Relaxed structures from a DFT study of the recoil ejection of F from the surface of fluorinated monoclinic ZrO2(001), with 7.5 bridging F per nm²

They can include metastable forms, forms that only their symmetry keeps from distorting, and reference structures, such as a clean host or a free molecule. Many lattices were held, and may come from another functional. Learned potentials proposed many of the starting structures, and made any amorphous part.

A slab (16 F, 56 O and 32 Zr atoms), relaxed in r2SCAN with the first 28 atoms held:
104
Lattice="10.2553 0 0 0 10.4642 0 0 0 24.5" pbc="T T F"
F 4.083 1.177 2
F 9.21 1.177 2
F 4.082 6.41 2.001
F 9.21 6.41 2
O 4.286 3.775 2.25
O 9.414 3.775 2.249
O 4.287 9.007 2.25
O 9.413 9.007 2.25
F 1.43 0.992 2.605
F 6.557 0.99 2.606
F 1.429 6.222 2.605
F 6.558 6.223 2.606
Zr 3.063 4.962 3.159
Zr 8.192 4.962 3.159
Zr 3.063 10.194 3.159
Zr 8.191 10.194 3.16
Zr 0.015 2.413 3.381
Zr 5.142 2.413 3.381
Zr 0.015 7.645 3.381
Zr 5.143 7.645 3.382
O 1.687 3.578 3.772
O 6.816 3.578 3.772
O 1.687 8.81 3.772
O 6.815 8.811 3.773
O 3.662 1.249 4.48
O 8.789 1.249 4.48
O 3.662 6.481 4.479
O 8.79 6.48 4.48
O 4.073 3.918 4.792
O 9.201 3.918 4.792
O 4.073 9.151 4.793
O 9.201 9.15 4.793
O 0.892 1.598 5.277
O 6.02 1.598 5.277
O 0.892 6.83 5.277
O 6.02 6.831 5.277
Zr 2.492 2.8 5.703
Zr 7.62 2.8 5.703
Zr 2.493 8.032 5.703
Zr 7.62 8.032 5.703
Zr 4.767 0.227 6.133
Zr 9.894 0.227 6.133
Zr 4.767 5.459 6.133
Zr 9.894 5.459 6.133
O 1.287 4.242 6.499
O 6.415 4.242 6.499
O 1.287 9.474 6.499
O 6.415 9.474 6.499
O 3.198 1.333 7.087
O 8.325 1.333 7.088
O 3.198 6.565 7.087
O 8.325 6.566 7.088
O 3.654 3.884 7.393
O 8.781 3.884 7.393
O 3.654 9.116 7.393
O 8.781 9.116 7.393
O 0.435 0.974 7.988
O 5.562 0.975 7.988
O 0.435 6.206 7.988
O 5.562 6.206 7.988
Zr 2.089 4.991 8.351
Zr 7.216 4.991 8.351
Zr 2.089 10.223 8.351
Zr 7.216 10.223 8.351
Zr 4.355 2.425 8.781
Zr 9.482 2.425 8.781
Zr 4.355 7.657 8.781
Zr 9.483 7.657 8.781
O 0.844 3.604 9.192
O 5.972 3.604 9.192
O 0.844 8.836 9.192
O 5.972 8.836 9.192
O 2.771 1.303 9.704
O 7.899 1.303 9.704
O 2.771 6.535 9.704
O 7.898 6.535 9.705
O 3.204 3.976 10
O 8.332 3.976 10
O 3.204 9.209 10
O 8.331 9.209 10
O 0.012 1.67 10.74
O 5.14 1.67 10.741
O 0.012 6.902 10.74
O 5.139 6.902 10.74
Zr 1.705 2.801 11.103
Zr 6.832 2.801 11.103
Zr 1.705 8.033 11.103
Zr 6.832 8.033 11.103
Zr 3.773 0.273 11.347
Zr 8.9 0.273 11.347
Zr 3.772 5.505 11.347
Zr 8.9 5.505 11.347
F 0.31 4.261 11.847
F 5.438 4.26 11.848
F 0.31 9.493 11.848
F 5.438 9.493 11.847
O 2.532 1.444 12.265
O 7.659 1.444 12.265
O 2.532 6.676 12.265
O 7.659 6.676 12.265
F 2.776 4.036 12.487
F 7.904 4.036 12.487
F 2.776 9.268 12.487
F 7.904 9.269 12.487
